Relaxed surfaces of NbLi3Zn4Se4S4 (P-4)

Miller indices refer to the conventional cell with roughly a = 5.7 Å, c = 11.0 Å. A slab's termination, or an adsorbate's site, needn't be the most stable one. Unless it was free, the lattice is the bulk crystal's, which may come from another functional.

A (111) slab (9 Li, 3 Nb, 12 S, 12 Se and 12 Zn atoms), relaxed in r2SCAN with the first 18 atoms held:
48
Lattice="7.9538 0 0 3.9769 11.8104 0 0 0 25.8871" pbc="T T F"
Se 3.89 9.85 11.008
Se 8.04 9.804 11.135
Li 5.965 11.309 11.601
Zn 9.942 11.467 11.658
Se 6.033 6.458 11.886
Se 9.875 6.399 12.049
Li 3.977 7.793 12.456
Nb 7.954 7.793 12.456
S 3.962 3.099 12.879
S 7.969 3.093 12.896
Zn 1.988 4.119 13.254
Li 5.965 4.277 13.31
S 1.979 0.005 13.91
S 5.975 0.015 13.882
Zn 3.977 1.218 14.328
Zn 7.954 1.218 14.328
Se 7.867 8.51 14.752
Se 4.063 8.465 14.879
Se 4.041 10.899 7.189
Se 10.009 7.732 8.015
Se 5.894 7.659 8.155
Li 5.943 3.034 8.367
Nb 3.948 8.998 8.627
Li 7.961 8.976 8.724
S 7.825 4.358 9.03
S 4.073 4.309 9.1
Li 1.98 5.442 9.245
Zn 0.138 0.151 9.337
Zn 5.948 5.551 9.516
S 1.922 1.33 10.12
S 6.1 1.259 10.066
Zn 3.834 2.651 10.604
Zn 8.044 2.745 10.631
Li 9.966 9.913 15.386
Zn 5.919 10.061 15.369
Se 1.996 5.068 15.627
Se 6.046 5.072 15.853
Nb 3.972 6.398 16.209
Li 8.048 6.543 16.321
S 3.967 1.806 16.628
S 7.95 1.789 16.645
Zn 5.959 2.779 16.58
Li 1.986 2.987 16.984
Zn 3.891 11.432 17.456
Zn 8.026 11.478 17.45
S 5.977 10.445 17.623
S 9.916 10.346 17.744
Se 3.791 6.933 18.412

A (001) slab (3 Li, 1 Nb, 4 S, 4 Se and 4 Zn atoms), relaxed in r2SCAN with the first 6 atoms held:
16
Lattice="5.6242 0 0 0 5.6242 0 0 0 25.7336" pbc="T T F"
S 1.402 1.423 11.043
S 4.222 4.201 11.043
Zn 0 2.812 12.13
Li 2.812 0 12.297
Se 4.327 1.42 13.871
Se 1.297 4.205 13.871
Zn 2.812 0 8.238
S 4.313 1.493 8.42
S 1.312 4.131 8.42
Zn 0 0 9.744
Zn 2.812 2.812 9.728
Nb 0 0 15.325
Li 2.812 2.812 15.313
Se 1.523 1.153 16.776
Se 4.101 4.471 16.776
Li 0 2.812 17.507

A (110) slab (9 Li, 3 Nb, 12 S, 12 Se and 12 Zn atoms), relaxed in r2SCAN with the first 24 atoms held:
48
Lattice="7.9538 0 0 0 11.1207 0 0 0 26.6527" pbc="T T F"
Se 7.867 1.449 11.232
Li 1.988 3.023 11.3
Zn 5.965 3.19 11.3
S 0.015 6.843 11.309
S 3.962 6.843 11.29
Zn 1.988 7.93 11.3
Li 5.965 8.097 11.3
Se 4.063 1.449 11.367
Se 2.056 9.672 13.201
Li 0 0 13.288
Nb 3.977 0 13.288
S 1.979 4.277 13.303
S 5.975 4.277 13.273
Zn 0 5.56 13.288
Zn 3.977 5.56 13.288
Se 5.898 9.672 13.375
Se 3.89 1.449 15.209
Se 0.087 1.449 15.344
Li 5.965 3.023 15.276
Zn 1.988 3.19 15.276
S 3.992 6.843 15.286
S 7.939 6.843 15.267
Zn 5.965 7.93 15.276
Li 1.988 8.097 15.276
Se 0.151 1.119 7.404
Li 3.938 11.041 9.118
S 1.992 4.149 9.185
Se 5.982 9.614 9.202
S 5.933 4.225 9.289
Nb 0.005 10.964 9.306
Se 1.979 9.509 9.377
Zn 3.887 5.159 9.749
Zn 0.064 5.114 9.772
Li 4.169 11.093 17.138
Zn 4.152 5.635 17.219
Zn 7.84 5.704 17.231
S 1.855 4.154 17.336
Se 6.085 9.503 17.332
Nb 0.023 11.017 17.289
S 6.02 4.203 17.36
Se 2.095 9.72 17.391
Zn 7.851 2.869 17.591
Zn 1.977 7.778 18.773
Li 5.994 7.688 19.208
Se 7.855 1.161 19.296
S 0.14 6.665 19.348
S 3.864 6.652 19.261
Li 2.014 5.154 19.536

A (113) slab (12 Li, 4 Nb, 16 S, 16 Se and 16 Zn atoms), relaxed in r2SCAN with the first 27 atoms held:
64
Lattice="7.9538 0 0 3.9769 16.3098 0 0 0 27.5686" pbc="T T F"
Li 1.988 1.157 11.53
Se 7.867 7.165 12.044
Se 4.063 7.067 12.136
Nb 3.977 4.673 12.386
Li 7.954 4.673 12.386
S 5.956 10.488 12.813
S 9.952 10.51 12.793
Li 9.942 8.189 13.241
S 3.992 13.696 13.33
S 7.939 13.71 13.318
Zn 5.965 8.303 13.364
Zn 3.977 11.374 13.741
Zn 7.954 11.374 13.741
Se 6.033 0.84 13.978
Se 1.921 0.713 14.096
Zn 5.965 14.444 14.119
Li 9.942 14.558 14.241
Se 8.04 4.158 14.847
Se 3.89 4.256 14.755
Li 3.977 1.764 15.097
Nb 7.954 1.764 15.097
S 1.979 7.579 15.525
S 5.975 7.601 15.504
Li 5.965 5.28 15.953
S 3.962 10.801 16.029
S 7.969 10.787 16.042
Zn 1.988 5.394 16.075
S 2.032 0.064 7.296
S 3.94 3.294 7.84
S 7.86 3.179 7.9
Zn 1.902 4.018 8.376
Se 1.852 6.55 8.505
Se 6.084 6.938 8.463
Zn 0.404 1.154 8.563
Zn 3.578 1.261 8.598
Zn 6.007 14.694 8.597
Li 5.929 4.22 8.708
Se 8.22 10.046 9.183
Nb 7.998 7.654 9.624
Li 3.948 7.087 9.664
S 9.944 13.358 9.952
S 5.953 13.282 10.188
Li 6.226 10.927 10.47
S 4.03 0.246 10.616
S 7.91 0.219 10.599
Zn 9.589 11.319 10.738
Zn 8.061 14.219 11.041
Zn 3.86 14.184 11.067
Se 5.902 3.649 11.321
Se 2.082 3.77 11.263
Zn 5.983 1.153 11.459
Zn 3.94 8.574 15.923
Zn 7.991 8.587 15.876
Zn 9.935 11.772 16.496
Se 5.906 14.089 16.575
Se 10.014 14.085 16.864
Li 5.976 11.691 16.975
Se 7.882 1.462 17.431
Se 4.018 1.039 17.633
Li 4.084 15.302 17.729
Nb 7.855 14.994 17.8
S 2.716 4.981 18.061
Li 2.21 2.782 18.201
Se 7.538 14.352 19.98

A (110) slab (18 Li, 6 Nb, 24 S, 24 Se and 24 Zn atoms), relaxed in r2SCAN with the first 48 atoms held:
96
Lattice="7.9538 0 0 0 22.2413 0 0 0 26.8453" pbc="T T F"
Se 3.89 1.449 11.367
Li 5.965 3.023 11.434
Zn 1.988 3.19 11.434
S 3.992 6.843 11.444
S 7.939 6.843 11.425
Zn 5.965 7.93 11.434
Li 1.988 8.097 11.434
Se 3.89 12.57 11.367
Li 5.965 14.144 11.434
Zn 1.988 14.311 11.434
S 3.992 17.964 11.444
S 7.939 17.964 11.425
Zn 5.965 19.051 11.434
Li 1.988 19.218 11.434
Se 0.087 1.449 11.502
Se 0.087 12.57 11.502
Se 6.033 9.672 13.336
Se 6.033 20.792 13.336
Nb 0 0 13.423
Li 3.977 0 13.423
S 1.998 4.277 13.408
S 5.956 4.277 13.438
Zn 0 5.56 13.423
Zn 3.977 5.56 13.423
Nb 0 11.121 13.423
Li 3.977 11.121 13.423
S 1.998 15.398 13.408
S 5.956 15.398 13.438
Zn 0 16.681 13.423
Zn 3.977 16.681 13.423
Se 1.921 9.672 13.509
Se 1.921 20.792 13.509
Se 7.867 1.449 15.344
Se 7.867 12.57 15.344
Li 1.988 3.023 15.411
Zn 5.965 3.19 15.411
S 0.015 6.843 15.42
S 3.962 6.843 15.402
Zn 1.988 7.93 15.411
Li 5.965 8.097 15.411
Li 1.988 14.144 15.411
Zn 5.965 14.311 15.411
S 0.015 17.964 15.42
S 3.962 17.964 15.402
Zn 1.988 19.051 15.411
Li 5.965 19.218 15.411
Se 4.063 1.449 15.478
Se 4.063 12.57 15.478
Se 7.938 1.493 6.933
Se 4.097 1.252 7.506
Se 3.092 12.491 7.513
Li 5.987 8.655 7.592
S 7.846 7.212 7.727
Zn 1.997 7.41 7.681
Li 1.899 2.646 7.803
S 4.103 7.231 7.78
Zn 6.242 2.548 7.99
Se 6.46 11.292 8.518
Li 0.014 22.103 8.726
Li 0.945 12.727 8.942
Nb 4.78 12.85 9.07
S 5.683 15.195 9.229
S 5.962 4.272 9.419
Zn 4.015 5.559 9.397
Zn 7.893 5.578 9.381
S 1.731 15.292 9.359
Se 2.074 20.735 9.367
Nb 3.987 22.128 9.446
S 1.972 4.355 9.467
Se 5.945 20.688 9.538
Zn 3.745 16.316 9.948
Zn 7.726 16.27 9.988
Zn 0.228 5.149 16.857
Zn 4.209 5.196 16.897
Se 2.009 9.567 17.307
Nb 3.967 11.008 17.399
S 1.992 15.393 17.426
S 5.982 15.476 17.378
Zn 3.939 16.68 17.448
S 6.223 4.171 17.487
Se 5.88 9.614 17.478
Zn 0.061 16.699 17.464
S 2.271 4.074 17.617
Nb 3.173 1.73 17.775
Li 7.009 1.606 17.903
Li 7.94 10.983 18.119
Se 1.494 0.171 18.327
Zn 1.712 13.669 18.856
Li 6.055 13.767 19.042
S 0.108 18.332 19.119
S 3.851 18.352 19.065
Zn 5.957 18.53 19.165
Se 4.862 1.371 19.333
Se 3.857 12.372 19.339
Li 1.966 19.776 19.253
Se 0.015 12.614 19.912
